Crystal record: BaTiV2O8 (C2/m)

The starting structure is a guess, made by putting other elements into another crystal's structure, and relaxing or resizing it with learned potentials.

How was it computed?
Structure relaxed by HSE06 in our DFT code. Also run on that structure: AM05+U (VASP; U = 4.2 eV on Ti d, U = 3.1 eV on V d). Relaxed separately: r2SCAN (our DFT code).

Computing times, on virtual CPUs of a shared AMD EPYC server
Method | k-points | One run
HSE06 (our DFT code) | 5×5×3 | 57 s on 2 CPUs
HSE06 (VASP) | 3×3×2 | not given
r2SCAN (our DFT code) | 5×5×3 | 36 s on 1 CPU
AM05+U (VASP) | 5×5×3 | not given
MS0 (VASP) | 5×5×3 | not given
r2SCAN (our DFT code, second run) | 5×5×3 | 20 s on 1 CPU
Hartree-Fock (VASP) | 3×3×2 | not given
HSE06+BSE (VASP) | 5×5×3 | not given
One run is the wall time to compute the 12-atom cell from scratch, at fixed geometry with those k-points, plus any analysis of its bands, orbitals and charges, which differs between methods. Semilocal runs correct the energies, forces and stresses of HSE06 (VASP) for a coarse k-mesh, and a single run's time leaves them out. The time of a method with +BSE in its name includes its semilocal bands and screening, but not the run whose gap it borrows.

Where are the atoms?
data_BaTiV2O8
_symmetry_space_group_name_H-M 'C2/m'
_symmetry_Int_Tables_number 12
_cell_length_a 8.906
_cell_length_b 5.551
_cell_length_c 7.54
_cell_angle_alpha 90
_cell_angle_beta 92.38
_cell_angle_gamma 90
loop_
_atom_site_label
_atom_site_fract_x
_atom_site_fract_y
_atom_site_fract_z
O1 0.2087 0 0.572
O2 0.6886 0 0.0817
O3 0.0332 0.2421 0.3178
Ti1 0 0 0.5
V1 0.6386 0 0.2882
Ba1 0 0 0

What does the calculation predict?
Property | HSE06 | r2SCAN | AM05+U
Band gap (eV) | 3.88 | 2.77 | 2.81
Formation energy (eV/atom) | −2.865 | −2.980 | n/a
Volume per atom (Å³) | 15.52 | 15.35 | n/a
Harmonic-mean electron mass (m_e) | n/a | 1.118 | n/a
Harmonic-mean hole mass (m_e) | n/a | 2.25 | n/a

In HSE06 the gap is nearly direct; the valence edge is mainly O p; the conduction edge is mainly Ti d and V d. Hartree-Fock typically makes a semiconductor's gap 5.9 eV too wide. Hartree-Fock in the program VASP disagrees on the band gap, giving 12.68 eV. Excitons were added by the Bethe-Salpeter equation (HSE06+BSE, in VASP), on r2SCAN bands moved rigidly to the gap of HSE06. In tests, such excitons' binding energies lay 10 to 90% above those of published calculations. The ions are held still. In a polar crystal their screening weakens the real binding, at times severalfold if it is well under 1 eV. The equation's k-mesh and limited bands can put its refractive index 5% off, or 10% near the absorption edge. HSE06's gap is often 1 to 3 eV too narrow in a wide-gap crystal, and about 1 eV in a thin film, which puts the excitons too low by as much, and an index up to 15% too high. In HSE06+BSE, the lowest direct exciton's binding energy is 0.85 eV, the lowest bright exciton's energy is 3.29 eV and the mean refractive index at 589 nm is 2.22. The binding energy counts from the smallest direct gap, and that exciton is dark or weak.

What is known of its stability?
At 0 K, PBEsol in our DFT code finds it unstable, with imaginary vibration at the zone centre (down to 47i cm⁻¹).